Relaxed structures: Pm-3m KMgF3(100) on P4/nmm SnO(001)

1 cell of KMgF3(100) on 1 of SnO(001), with [001] along [100]; the film is strained by −3.9% and −3.9% in the plane and +2.7% along its normal. The learned potential PET-MAD placed the film on the substrate, for up to three pairs of terminations. DFT then relaxed up to 6 Å on each side of the interface, with the rest of the substrate held and the rest of the film rigid, and the same atoms of each slab alone.

The interface (15 F, 5 K, 5 Mg, 10 O and 10 Sn atoms), relaxed in r2SCAN+rVV10:
45
Lattice="3.7972 0 0 0 3.7972 0 0 0 57.6" pbc="T T F"
Sn 3.792 1.901 7.162
O 3.792 0.004 8.323
O 1.893 1.902 8.324
Sn 1.894 0.003 9.476
Sn 0 1.899 12.067
O 0 0 13.219
O 1.899 1.899 13.219
Sn 1.899 0 14.371
Sn 0 1.899 16.838
O 0 0 17.99
O 1.899 1.899 17.99
Sn 1.899 0 19.141
Sn 0 1.899 21.609
O 0 0 22.761
O 1.899 1.899 22.761
Sn 1.899 0 23.912
Sn 0.006 1.899 26.554
O 0.007 0 27.709
O 1.905 1.899 27.71
Sn 1.905 0 28.864
F 0.029 0.032 32.076
F 1.928 1.93 32.079
Mg 1.928 0.032 32.181
K 0.031 1.932 34.118
F 1.929 0.033 34.169
F 0.031 0.034 36.194
Mg 1.93 0.034 36.2
F 1.93 1.933 36.194
F 1.93 0.035 38.23
K 0.032 1.933 38.23
F 0.032 0.035 40.258
Mg 1.93 0.035 40.258
F 1.93 1.933 40.258
F 1.93 0.035 42.287
K 0.032 1.933 42.287
F 0.032 0.035 44.316
Mg 1.93 0.035 44.316
F 1.93 1.933 44.316
F 1.929 0.034 46.349
K 0.027 1.928 46.348
F 0.03 0.035 48.383
Mg 1.929 0.035 48.389
F 1.928 1.933 48.38
F 1.929 0.035 50.419
K 0.032 1.933 50.386

The strained slab of Pm-3m KMgF3(100) alone (15 F, 5 K and 5 Mg atoms), relaxed in r2SCAN+rVV10:
25
Lattice="3.7972 0 0 0 3.7972 0 0 0 32" pbc="T T F"
F 0.034 0.037 6.825
F 1.93 1.935 6.824
Mg 1.933 0.037 6.956
F 1.933 0.037 8.93
K 0.037 1.934 8.876
F 0.034 0.037 10.947
F 1.931 1.936 10.948
Mg 1.933 0.038 10.96
F 1.933 0.036 12.987
K 0.034 1.935 12.987
F 0.034 0.036 15.015
Mg 1.933 0.036 15.015
F 1.933 1.935 15.015
F 1.933 0.036 17.044
K 0.034 1.935 17.044
F 0.034 0.036 19.073
Mg 1.933 0.036 19.073
F 1.933 1.935 19.073
F 1.931 0.036 21.106
K 0.03 1.93 21.105
F 0.033 0.036 23.14
Mg 1.932 0.037 23.146
F 1.93 1.935 23.137
K 0.034 1.935 25.143
F 1.932 0.037 25.176

The interface (15 F, 5 K, 5 Mg, 10 O and 10 Sn atoms), relaxed in r2SCAN+rVV10:
45
Lattice="3.7972 0 0 0 3.7972 0 0 0 57.6" pbc="T T F"
Sn 3.792 1.901 6.949
O 3.792 0.004 8.111
O 1.893 1.902 8.111
Sn 1.894 0.003 9.263
Sn 0 1.899 11.855
O 0 0 13.007
O 1.899 1.899 13.007
Sn 1.899 0 14.158
Sn 0 1.899 16.626
O 0 0 17.777
O 1.899 1.899 17.777
Sn 1.899 0 18.929
Sn 0 1.899 21.396
O 0 0 22.548
O 1.899 1.899 22.548
Sn 1.899 0 23.7
Sn 0.001 1.885 26.244
O 1.9 1.883 27.398
O 0.001 3.784 27.398
Sn 1.899 3.782 28.551
F 0.008 1.79 32.278
K 1.906 3.688 32.336
Mg 0.008 1.789 34.299
F 1.906 1.789 34.324
F 0.008 3.688 34.324
F 0.008 1.789 36.349
K 1.906 3.687 36.354
Mg 0.008 1.788 38.383
F 1.906 1.788 38.383
F 0.008 3.687 38.383
F 0.008 1.788 40.411
K 1.906 3.687 40.411
Mg 0.008 1.788 42.44
F 1.906 1.788 42.44
F 0.008 3.687 42.44
F 0.008 1.788 44.468
K 1.906 3.687 44.468
Mg 0.008 1.791 46.496
F 1.906 1.789 46.508
F 0.005 3.689 46.505
F 0.006 1.789 48.524
K 1.906 3.687 48.577
Mg 0.004 1.789 50.497
F 1.903 1.788 50.626
F 0.003 3.688 50.628

The strained slab of Pm-3m KMgF3(100) alone (15 F, 5 K and 5 Mg atoms), relaxed in r2SCAN+rVV10:
25
Lattice="3.7972 0 0 0 3.7972 0 0 0 32" pbc="T T F"
F 0.008 1.782 6.83
K 1.907 3.68 6.864
Mg 0.008 1.782 8.852
F 1.907 1.782 8.866
F 0.008 3.681 8.866
F 0.009 1.782 10.893
K 1.908 3.68 10.898
Mg 0.009 1.782 12.93
F 1.908 1.782 12.93
F 0.009 3.681 12.93
F 0.009 1.782 14.958
K 1.908 3.681 14.958
Mg 0.009 1.782 16.987
F 1.908 1.782 16.987
F 0.009 3.681 16.987
F 0.009 1.782 19.015
K 1.908 3.681 19.015
Mg 0.01 1.785 21.043
F 1.908 1.783 21.055
F 0.007 3.683 21.053
F 0.008 1.783 23.071
K 1.908 3.681 23.125
Mg 0.006 1.783 25.044
F 1.904 1.782 25.173
F 0.005 3.682 25.175
